Relaxed crystal structures

Ba2AgS2Br2 (I4/mmm), relaxed in r2SCAN+rVV10:
{"group": "I4/mmm", "cell": {"a": 4.863, "c": 17.208}, "sites": [["Ag", "2a", 0, 0, 0], ["Ba", "4e", 0, 0, 0.3784], ["S", "4c", 0, 0.5, 0], ["Br", "4e", 0, 0, 0.1861]]}

Na2Ti2As2O (I4/mmm), relaxed in r2SCAN+rVV10:
{"group": "I4/mmm", "cell": {"a": 4.055, "c": 15.119}, "sites": [["O", "2a", 0, 0, 0], ["Ti", "4c", 0, 0.5, 0], ["As", "4e", 0, 0, 0.3811], ["Na", "4e", 0, 0, 0.1813]]}

Na2Zr2P2O (I4/mmm), relaxed in r2SCAN+rVV10:
{"group": "I4/mmm", "cell": {"a": 4.296, "c": 14.876}, "sites": [["O", "2a", 0, 0, 0], ["Zr", "4c", 0, 0.5, 0], ["P", "4e", 0, 0, 0.3817], ["Na", "4e", 0, 0, 0.1873]]}

Na2Ti2As2N (I4/mmm), relaxed in r2SCAN+rVV10:
{"group": "I4/mmm", "cell": {"a": 4.067, "c": 14.939}, "sites": [["N", "2a", 0, 0, 0], ["Ti", "4c", 0, 0.5, 0], ["As", "4e", 0, 0, 0.3803], ["Na", "4e", 0, 0, 0.178]]}

Na2Ti2As2H (I4/mmm), relaxed in r2SCAN+rVV10:
{"group": "I4/mmm", "cell": {"a": 4.016, "c": 15.056}, "sites": [["H", "2a", 0, 0, 0], ["Ti", "4c", 0, 0.5, 0], ["As", "4e", 0, 0, 0.384], ["Na", "4e", 0, 0, 0.1827]]}

Ca2Ti2P2H (I4/mmm), relaxed in r2SCAN+rVV10:
{"group": "I4/mmm", "cell": {"a": 3.934, "c": 15.264}, "sites": [["H", "2a", 0, 0, 0], ["Ti", "4c", 0, 0.5, 0], ["P", "4e", 0, 0, 0.3834], ["Ca", "4e", 0, 0, 0.1743]]}

Y2Ti2Si2H (I4/mmm), relaxed in r2SCAN+rVV10:
{"group": "I4/mmm", "cell": {"a": 4.005, "c": 15.301}, "sites": [["H", "2a", 0, 0, 0], ["Ti", "4c", 0, 0.5, 0], ["Si", "4e", 0, 0, 0.3811], ["Y", "4e", 0, 0, 0.176]]}

Sc2Ti2Si2H (I4/mmm), relaxed in r2SCAN+rVV10:
{"group": "I4/mmm", "cell": {"a": 3.87, "c": 14.523}, "sites": [["H", "2a", 0, 0, 0], ["Ti", "4c", 0, 0.5, 0], ["Si", "4e", 0, 0, 0.3713], ["Sc", "4e", 0, 0, 0.1767]]}

Ba2CuS2Cl2 (I4/mmm), relaxed in r2SCAN+rVV10:
{"group": "I4/mmm", "cell": {"a": 4.594, "c": 16.938}, "sites": [["Cu", "2a", 0, 0, 0], ["S", "4c", 0, 0.5, 0], ["Cl", "4e", 0, 0, 0.1853], ["Ba", "4e", 0, 0, 0.3724]]}
